Relaxed crystal structures

Cd2Sn2Sb3P (C2), relaxed in HSE06:
{"group": "C2", "cell": {"a": 14.009, "b": 6.44, "c": 6.375, "beta": 116.21}, "sites": [["Cd", "4c", 0.1153, 0, 0.8426], ["Sn", "4c", 0.1206, 0.4644, 0.3844], ["Sb", "2a", 0, 0.7248, 0], ["Sb", "4c", 0.2497, 0.7258, 0.7549], ["P", "2b", 0, 0.242, 0.5]]}
